Relaxed structures: Ti7GaN2

In Ti7GaN2, every Ga atom was replaced by Al, Fe or In. Each began in the structure of Ti7GaN2, and the atoms and the lattice relaxed within its symmetry.

Ti7GaN2 (Fm-3m), relaxed in PBEsol (our DFT code):
{"group": "Fm-3m", "cell": {"a": 8.193}, "sites": [["Ga", "4b", 0, 0, 0.5], ["N", "8c", 0.25, 0.25, 0.25], ["Ti", "4a", 0, 0, 0], ["Ti", "24d", 0, 0.25, 0.25]]}

Ti7GaN2 (Fm-3m), relaxed in AM05 (VASP):
{"group": "Fm-3m", "cell": {"a": 8.191}, "sites": [["Ga", "4b", 0, 0, 0.5], ["N", "8c", 0.25, 0.25, 0.25], ["Ti", "4a", 0, 0, 0], ["Ti", "24d", 0, 0.25, 0.25]]}

Ti7GaN2 (Fm-3m), relaxed in rMS-RPBEl (VASP):
{"group": "Fm-3m", "cell": {"a": 8.292}, "sites": [["Ga", "4b", 0, 0, 0.5], ["N", "8c", 0.25, 0.25, 0.25], ["Ti", "4a", 0, 0, 0], ["Ti", "24d", 0, 0.25, 0.25]]}

Ti7GaN2 (Fm-3m), relaxed in HSE06 (our DFT code):
{"group": "Fm-3m", "cell": {"a": 8.222}, "sites": [["Ga", "4b", 0, 0, 0.5], ["N", "8c", 0.25, 0.25, 0.25], ["Ti", "4a", 0, 0, 0], ["Ti", "24d", 0, 0.25, 0.25]]}

Ti7AlN2 (Fm-3m), relaxed in PBEsol (our DFT code):
{"group": "Fm-3m", "cell": {"a": 8.215}, "sites": [["Al", "4b", 0, 0, 0.5], ["N", "8c", 0.25, 0.25, 0.25], ["Ti", "4a", 0, 0, 0], ["Ti", "24d", 0, 0.25, 0.25]]}

Ti7AlN2 (Fm-3m), relaxed in AM05 (VASP):
{"group": "Fm-3m", "cell": {"a": 8.213}, "sites": [["Al", "4b", 0, 0, 0.5], ["N", "8c", 0.25, 0.25, 0.25], ["Ti", "4a", 0, 0, 0], ["Ti", "24d", 0, 0.25, 0.25]]}

Ti7AlN2 (Fm-3m), relaxed in rMS-RPBEl (VASP):
{"group": "Fm-3m", "cell": {"a": 8.315}, "sites": [["Al", "4b", 0, 0, 0.5], ["N", "8c", 0.25, 0.25, 0.25], ["Ti", "4a", 0, 0, 0], ["Ti", "24d", 0, 0.25, 0.25]]}

Ti7AlN2 (Fm-3m), relaxed in HSE06 (our DFT code):
{"group": "Fm-3m", "cell": {"a": 8.239}, "sites": [["Al", "4b", 0, 0, 0.5], ["N", "8c", 0.25, 0.25, 0.25], ["Ti", "4a", 0, 0, 0], ["Ti", "24d", 0, 0.25, 0.25]]}

Ti7FeN2 (Fm-3m), spin-polarized, not the ground state, unstable to distortion according to a learned potential, relaxed in PBEsol (our DFT code):
{"group": "Fm-3m", "cell": {"a": 8.154}, "sites": [["Fe", "4b", 0, 0, 0.5], ["N", "8c", 0.25, 0.25, 0.25], ["Ti", "4a", 0, 0, 0], ["Ti", "24d", 0, 0.25, 0.25]]}

Ti7FeN2 (Fm-3m), spin-polarized, not the ground state, unstable to distortion according to a learned potential, relaxed in AM05 (VASP):
{"group": "Fm-3m", "cell": {"a": 8.152}, "sites": [["Fe", "4b", 0, 0, 0.5], ["N", "8c", 0.25, 0.25, 0.25], ["Ti", "4a", 0, 0, 0], ["Ti", "24d", 0, 0.25, 0.25]]}

Ti7FeN2 (Fm-3m), spin-polarized, not the ground state, unstable to distortion according to a learned potential, relaxed in rMS-RPBEl (VASP):
{"group": "Fm-3m", "cell": {"a": 8.269}, "sites": [["Fe", "4b", 0, 0, 0.5], ["N", "8c", 0.25, 0.25, 0.25], ["Ti", "4a", 0, 0, 0], ["Ti", "24d", 0, 0.25, 0.25]]}

Ti7FeN2 (Fm-3m), spin-polarized, not the ground state, unstable to distortion according to a learned potential, relaxed in HSE06 (our DFT code) (doubtful):
{"group": "Fm-3m", "cell": {"a": 8.23}, "sites": [["Fe", "4b", 0, 0, 0.5], ["N", "8c", 0.25, 0.25, 0.25], ["Ti", "4a", 0, 0, 0], ["Ti", "24d", 0, 0.25, 0.25]]}

Ti7InN2 (Fm-3m), relaxed in PBEsol (our DFT code):
{"group": "Fm-3m", "cell": {"a": 8.279}, "sites": [["In", "4b", 0, 0, 0.5], ["N", "8c", 0.25, 0.25, 0.25], ["Ti", "4a", 0, 0, 0], ["Ti", "24d", 0, 0.25, 0.25]]}

Ti7InN2 (Fm-3m), relaxed in AM05 (VASP):
{"group": "Fm-3m", "cell": {"a": 8.277}, "sites": [["In", "4b", 0, 0, 0.5], ["N", "8c", 0.25, 0.25, 0.25], ["Ti", "4a", 0, 0, 0], ["Ti", "24d", 0, 0.25, 0.25]]}

Ti7InN2 (Fm-3m), relaxed in rMS-RPBEl (VASP):
{"group": "Fm-3m", "cell": {"a": 8.38}, "sites": [["In", "4b", 0, 0, 0.5], ["N", "8c", 0.25, 0.25, 0.25], ["Ti", "4a", 0, 0, 0], ["Ti", "24d", 0, 0.25, 0.25]]}

Ti7InN2 (Fm-3m), relaxed in HSE06 (our DFT code):
{"group": "Fm-3m", "cell": {"a": 8.308}, "sites": [["In", "4b", 0, 0, 0.5], ["N", "8c", 0.25, 0.25, 0.25], ["Ti", "4a", 0, 0, 0], ["Ti", "24d", 0, 0.25, 0.25]]}
